Crystal record: Hf2As (I4/mmm)

This crystal was derived from Ti2As (I4/mmm; itself a constructed crystal) by replacing Ti by Hf.

The geometry is from r2SCAN (VASP, 450 eV cutoff) under symmetry constraints. Values from PBEsol (GPAW) and the machine-learned potential PET-OMAD-S follow a separate relaxation.

Computing times, on virtual CPUs of a shared AMD EPYC server
Method | k-points | One run
r2SCAN (VASP) | 11×11×11 | not given
r2SCAN (GPAW) | 11×11×11 | 19 min on 8 CPUs
PBEsol (GPAW) | 11×11×11 | 6 min on 8 CPUs
MS1 (VASP) | 11×11×11 | not given
PET-OMAD-S | n/a | under 1 s on 1 CPU
One run is the wall time to compute the 6-atom cell from scratch, at fixed geometry with those k-points, plus any analysis of its bands, orbitals and charges, which differs between methods.

The density of states is a broadened average over interpolated bands, and can be 20% or more from the value at the Fermi level itself.

The crystal is tetragonal (I4/mmm). Its primitive cell in extended XYZ format, in Å:
6
Lattice="0 -3.8978 0 -3.8978 0 0 1.9489 -1.9489 -7.4867" pbc="T T T"
Hf 0 -1.949 0
Hf -1.949 0 0
Hf -1.949 -1.949 -4.802
Hf 0 -3.898 -2.685
As -1.949 -1.949 -2.061
As 0 -3.898 -5.426

Property | Method and value
Formation energy (eV/atom) | r2SCAN gives −0.791, PBEsol gives −0.764, PET-OMAD-S gives −0.751
Volume per atom (Å³) | r2SCAN gives 18.96, PBEsol gives 18.73, PET-OMAD-S gives 18.68
Bulk modulus (GPa) | PET-OMAD-S gives 129
Density of states within 0.4 eV of E_F (states/eV per atom) | r2SCAN gives 0.50, PBEsol gives 0.55

It has no band gap in r2SCAN, and the states at the Fermi level are mainly Hf d.

At 0 K, PET-OMAD-S finds it unstable, with imaginary vibration in a supercell of 24 atoms (down to 31i cm⁻¹).